Relaxed structures: Fm-3m Au(111) on P-3m1 Nd2O3(0001)

7 cells of Au(111) on 4 of Nd2O3(0001), with [3-1-2] along [11-20]; the film is strained by −0.1% and −0.1% in the plane and +0.2% along its normal. The learned potential PET-MAD placed the film on the substrate, for up to three pairs of terminations. DFT then relaxed up to 6 Å on each side of the interface, with the rest of the substrate held and the rest of the film rigid, and the same atoms of each slab alone.

The interface (Au35Nd32O48), relaxed in r2SCAN+rVV10:
115
Lattice="7.6823 0 0 -3.8412 6.6531 0 0 0 50.4" pbc="T T F"
O 0 2.216 7.69
O 3.841 2.216 7.69
O -1.921 5.543 7.69
O 1.92 5.543 7.69
Nd 1.919 1.106 8.373
Nd 5.76 1.106 8.373
Nd -0.001 4.432 8.373
Nd 3.84 4.432 8.373
O 0.003 0.006 9.942
O 3.845 0.006 9.942
O -1.917 3.333 9.942
O 1.924 3.333 9.942
Nd -0.002 2.217 11.474
Nd 3.839 2.217 11.474
Nd -1.923 5.543 11.474
Nd 1.919 5.543 11.474
O 1.922 1.11 12.169
O 5.764 1.11 12.169
O 0.002 4.436 12.169
O 3.843 4.436 12.169
O 0 2.218 13.98
O 3.841 2.218 13.98
O -1.921 5.544 13.98
O 1.921 5.544 13.98
Nd 1.921 1.109 14.622
Nd 5.762 1.109 14.622
Nd 0 4.435 14.622
Nd 3.841 4.435 14.622
O 0 0 16.099
O 3.841 0 16.099
O -1.921 3.327 16.099
O 1.921 3.327 16.099
Nd 0 2.218 17.577
Nd 3.841 2.218 17.577
Nd -1.921 5.544 17.577
Nd 1.921 5.544 17.577
O 1.921 1.109 18.219
O 5.762 1.109 18.219
O 0 4.435 18.219
O 3.841 4.435 18.219
O 0 2.218 19.963
O 3.841 2.218 19.963
O -1.921 5.544 19.963
O 1.921 5.544 19.963
Nd 1.921 1.109 20.606
Nd 5.762 1.109 20.606
Nd 0 4.435 20.606
Nd 3.841 4.435 20.606
O 0 0 22.083
O 3.841 0 22.083
O -1.921 3.327 22.083
O 1.921 3.327 22.083
Nd 0 2.218 23.561
Nd 3.841 2.218 23.561
Nd -1.921 5.544 23.561
Nd 1.921 5.544 23.561
O 1.921 1.109 24.203
O 5.762 1.109 24.203
O 0 4.435 24.203
O 3.841 4.435 24.203
O -1.921 5.545 25.924
O 1.92 5.548 25.948
O -0.003 2.216 25.952
O 3.844 2.214 25.951
Nd 1.92 1.101 26.584
Nd 5.762 1.108 26.6
Nd -0.006 4.441 26.584
Nd 3.847 4.439 26.584
O -1.91 3.371 28.046
O -3.814 6.614 28.045
O -0.041 6.641 28.046
O 1.922 3.332 28.081
Nd -1.922 5.545 29.529
Nd -0.002 2.24 29.557
Nd 3.824 2.206 29.558
Nd 1.937 5.535 29.561
O 5.763 1.11 30.005
O 1.893 1.099 30.155
O 3.864 4.416 30.174
O 0 4.463 30.162
Au 1.298 0.489 32.611
Au 4.573 4.275 32.593
Au -0.336 5.222 32.613
Au 4.047 1.423 32.742
Au -0.904 2.373 32.733
Au 1.844 3.324 32.722
Au 2.393 6.186 32.739
Au -2.012 5.523 34.985
Au -0.348 0.774 35.083
Au 2.369 1.712 35.084
Au 5.117 2.694 35.077
Au 0.182 3.637 35.082
Au 2.944 4.572 35.079
Au 0.724 6.461 35.082
Au 2.925 0.109 37.422
Au 5.668 1.059 37.422
Au 0.73 2.01 37.422
Au 3.473 2.96 37.422
Au -1.465 3.911 37.422
Au 1.278 4.861 37.422
Au 4.022 5.811 37.422
Au 1.284 0.424 39.798
Au 4.027 1.374 39.798
Au -0.911 2.325 39.798
Au 1.832 3.275 39.798
Au 4.576 4.226 39.798
Au -0.363 5.176 39.798
Au 2.381 6.127 39.798
Au -0.362 0.742 42.232
Au 2.382 1.693 42.232
Au 5.125 2.643 42.232
Au 0.187 3.594 42.232
Au 2.931 4.544 42.232
Au -2.008 5.495 42.232
Au 0.736 6.445 42.232

The strained slab of Fm-3m Au(111) alone (Au35), relaxed in r2SCAN+rVV10:
35
Lattice="7.6823 0 0 -3.8412 6.6531 0 0 0 23.04" pbc="T T F"
Au 1.289 0.494 6.778
Au 4.032 1.444 6.778
Au -0.906 2.395 6.778
Au 1.838 3.345 6.778
Au 4.581 4.296 6.778
Au -0.358 5.246 6.778
Au 2.386 6.197 6.778
Au -0.369 0.806 9.172
Au 2.375 1.756 9.172
Au 5.119 2.707 9.172
Au 0.18 3.658 9.172
Au 2.924 4.608 9.172
Au -2.015 5.558 9.172
Au 0.729 6.509 9.172
Au 2.917 0.157 11.526
Au 5.661 1.107 11.526
Au 0.722 2.058 11.526
Au 3.466 3.008 11.526
Au -1.473 3.959 11.526
Au 1.271 4.909 11.526
Au 4.015 5.86 11.526
Au 1.276 0.472 13.902
Au 4.02 1.423 13.902
Au -0.919 2.373 13.902
Au 1.825 3.323 13.902
Au 4.569 4.274 13.902
Au -0.37 5.224 13.902
Au 2.374 6.175 13.902
Au -0.369 0.79 16.336
Au 2.374 1.741 16.336
Au 5.118 2.691 16.336
Au 0.18 3.642 16.336
Au 2.923 4.592 16.336
Au -2.015 5.543 16.336
Au 0.728 6.493 16.336
